Relaxed structures: R-3m SmSI(0001) on R-3c Al2O3(01-12)

4 cells of SmSI(0001) on 3 of Al2O3(01-12), with [1-210] along [2-1-10]; the film is strained by +4.2% and −2.8% in the plane and −0.2% along its normal. The learned potential PET-MAD placed the film on the substrate, for up to three pairs of terminations. DFT then relaxed up to 6 Å on each side of the interface, with the rest of the substrate held and the rest of the film rigid, and the same atoms of each slab alone.

The interface (60 Al, 16 I, 90 O, 16 S and 16 Sm atoms), relaxed in r2SCAN+rVV10:
198
Lattice="4.7491 0 0 0 15.3436 0 0 0 50.4" pbc="T T F"
O 3.141 1.017 6.695
O 3.983 3.575 6.696
O 3.141 6.132 6.695
O 3.983 8.689 6.696
O 3.141 11.246 6.695
O 3.983 13.803 6.696
Al 4.614 0.123 7.104
Al 2.51 2.68 7.104
Al 4.614 5.237 7.104
Al 2.51 7.795 7.104
Al 4.614 10.352 7.104
Al 2.51 12.909 7.104
O 0.93 1.597 7.61
O 1.445 4.154 7.61
O 0.93 6.712 7.61
O 1.445 9.268 7.61
O 0.93 11.826 7.61
O 1.445 14.383 7.61
Al 2.357 0.474 8.385
Al 0.019 3.032 8.386
Al 2.357 5.589 8.385
Al 0.019 8.146 8.386
Al 2.357 10.703 8.385
Al 0.019 13.261 8.386
O 3.11 2.291 8.834
O 4.014 4.849 8.835
O 3.11 7.406 8.834
O 4.014 9.964 8.835
O 3.11 12.521 8.834
O 4.014 15.078 8.835
O 1.638 0.562 10.111
O 0.736 3.118 10.111
O 1.638 5.676 10.111
O 0.736 8.232 10.111
O 1.638 10.791 10.111
O 0.736 13.347 10.111
Al 2.376 2.348 10.497
Al 4.748 4.905 10.498
Al 2.376 7.463 10.497
Al 4.748 10.02 10.498
Al 2.376 12.577 10.497
Al 4.748 15.134 10.498
O 3.829 1.233 11.205
O 3.295 3.791 11.205
O 3.829 6.348 11.205
O 3.295 8.905 11.205
O 3.829 11.462 11.205
O 3.295 14.02 11.205
Al 2.375 0.119 11.913
Al 0 2.676 11.913
Al 2.375 5.233 11.913
Al 0 7.79 11.913
Al 2.375 10.348 11.913
Al 0 12.905 11.913
O 1.647 1.909 12.268
O 0.727 4.466 12.268
O 1.647 7.023 12.268
O 0.727 9.58 12.268
O 1.647 12.138 12.268
O 0.727 14.695 12.268
O 3.102 0.206 13.613
O 4.022 2.763 13.613
O 3.102 5.32 13.613
O 4.022 7.878 13.613
O 3.102 10.435 13.613
O 4.022 12.992 13.613
Al 2.375 1.996 13.968
Al 0 4.553 13.968
Al 2.375 7.11 13.968
Al 0 9.668 13.968
Al 2.375 12.225 13.968
Al 0 14.782 13.968
O 0.92 0.881 14.676
O 1.454 3.438 14.676
O 0.92 5.996 14.676
O 1.454 8.553 14.676
O 0.92 11.11 14.676
O 1.454 13.667 14.676
Al 0 2.323 15.384
Al 2.375 4.881 15.384
Al 0 7.438 15.384
Al 2.375 9.995 15.384
Al 0 12.552 15.384
Al 2.375 15.11 15.384
O 3.102 1.556 15.74
O 4.022 4.114 15.74
O 3.102 6.671 15.74
O 4.022 9.228 15.74
O 3.102 11.785 15.74
O 4.022 14.343 15.74
O 0.727 2.411 17.085
O 1.647 4.968 17.085
O 0.727 7.525 17.085
O 1.647 10.082 17.085
O 0.727 12.64 17.085
O 1.647 15.197 17.085
Al 2.375 1.643 17.44
Al 0 4.201 17.44
Al 2.375 6.758 17.44
Al 0 9.315 17.44
Al 2.375 11.873 17.44
Al 0 14.43 17.44
O 3.83 0.528 18.133
O 3.296 3.084 18.134
O 3.828 5.642 18.135
O 3.294 8.199 18.136
O 3.828 10.755 18.135
O 3.296 13.313 18.133
Al 0.001 1.968 18.845
Al 2.374 4.525 18.843
Al 4.747 7.084 18.846
Al 0.001 12.194 18.843
Al 2.375 14.755 18.84
Al 2.374 9.639 18.851
O 1.642 1.202 19.237
O 0.733 3.757 19.237
O 1.638 6.314 19.237
O 0.731 8.872 19.241
O 1.641 11.428 19.239
O 0.735 13.986 19.235
O 4.021 2.023 20.515
O 3.104 4.575 20.508
O 4.012 7.138 20.511
O 3.101 9.693 20.524
O 4.018 12.245 20.507
O 3.11 14.812 20.502
Al 2.366 1.286 20.957
Al 0.01 3.836 20.957
Al 2.354 6.404 20.956
Al 0.009 8.957 20.966
Al 2.363 11.503 20.961
Al 0.016 14.073 20.951
O 0.937 0.165 21.723
O 1.444 2.72 21.731
O 0.921 5.275 21.728
O 1.438 7.835 21.729
O 0.928 10.394 21.736
O 1.449 12.949 21.726
Al 2.499 4.196 22.233
Al 4.615 6.755 22.24
Al 4.622 11.869 22.235
Al 2.504 14.427 22.227
Al 4.628 1.639 22.258
Al 2.495 9.31 22.279
O 3.149 0.744 22.643
O 3.127 5.868 22.632
O 3.988 13.544 22.621
O 3.977 3.306 22.651
O 3.981 8.416 22.656
O 3.143 10.984 22.653
I 1.549 8.928 25.548
I 1.442 1.272 25.567
I 3.959 5.075 25.668
I 3.89 12.73 25.699
Sm 1.51 3.798 27.612
Sm 3.905 7.62 27.591
Sm 1.527 11.463 27.615
Sm 3.896 15.301 27.599
S 3.883 2.577 28.35
S 1.533 6.436 28.342
S 1.52 14.104 28.342
S 3.903 10.235 28.351
S 1.522 3.679 30.411
S 3.897 7.515 30.411
S 1.522 11.351 30.411
S 3.897 15.186 30.411
Sm 3.898 2.463 31.156
Sm 1.524 6.298 31.156
Sm 3.898 10.134 31.156
Sm 1.524 13.97 31.156
I 1.522 1.151 33.153
I 3.896 4.987 33.153
I 1.522 8.823 33.153
I 3.896 12.659 33.153
I 1.522 3.781 36.487
I 3.897 7.617 36.487
I 1.522 11.453 36.487
I 3.897 15.289 36.487
Sm 3.897 2.469 38.485
Sm 1.522 6.305 38.485
Sm 3.897 10.141 38.485
Sm 1.522 13.977 38.485
S 1.523 1.253 39.231
S 3.897 5.089 39.231
S 1.523 8.925 39.231
S 3.897 12.761 39.231
S 3.899 2.346 41.237
S 1.524 6.181 41.237
S 3.899 10.017 41.237
S 1.524 13.853 41.237
Sm 1.523 1.13 41.942
Sm 3.898 4.965 41.942
Sm 1.523 8.801 41.942
Sm 3.898 12.637 41.942
I 1.521 3.652 43.877
I 3.896 7.488 43.877
I 1.521 11.324 43.877
I 3.896 15.16 43.877

The strained slab of R-3m SmSI(0001) alone (16 I, 16 S and 16 Sm atoms), relaxed in r2SCAN+rVV10:
48
Lattice="4.7491 0 0 0 15.3436 0 0 0 32" pbc="T T F"
I 1.508 1.267 6.795
I 3.882 5.103 6.795
I 1.508 8.939 6.795
I 3.882 12.775 6.795
Sm 1.508 3.808 8.789
Sm 3.882 7.644 8.789
Sm 1.508 11.48 8.789
Sm 3.882 15.316 8.789
S 3.883 2.599 9.531
S 1.508 6.435 9.531
S 3.882 10.271 9.531
S 1.508 14.107 9.531
S 1.508 3.693 11.592
S 3.883 7.529 11.592
S 1.508 11.365 11.592
S 3.883 15.201 11.592
Sm 3.884 2.477 12.338
Sm 1.51 6.313 12.338
Sm 3.884 10.149 12.338
Sm 1.51 13.985 12.338
I 1.508 1.165 14.335
I 3.882 5.001 14.335
I 1.508 8.837 14.335
I 3.882 12.673 14.335
I 1.508 3.796 17.669
I 3.882 7.631 17.669
I 1.508 11.467 17.669
I 3.882 15.303 17.669
Sm 3.883 2.483 19.667
Sm 1.508 6.319 19.667
Sm 3.883 10.155 19.667
Sm 1.508 13.991 19.667
S 1.508 1.267 20.413
S 3.883 5.103 20.413
S 1.508 8.939 20.413
S 3.883 12.775 20.413
S 3.885 2.36 22.419
S 1.51 6.196 22.419
S 3.885 10.032 22.419
S 1.51 13.868 22.419
Sm 1.509 1.144 23.123
Sm 3.884 4.98 23.123
Sm 1.509 8.816 23.123
Sm 3.884 12.652 23.123
I 1.507 3.667 25.059
I 3.882 7.503 25.059
I 1.507 11.338 25.059
I 3.882 15.174 25.059
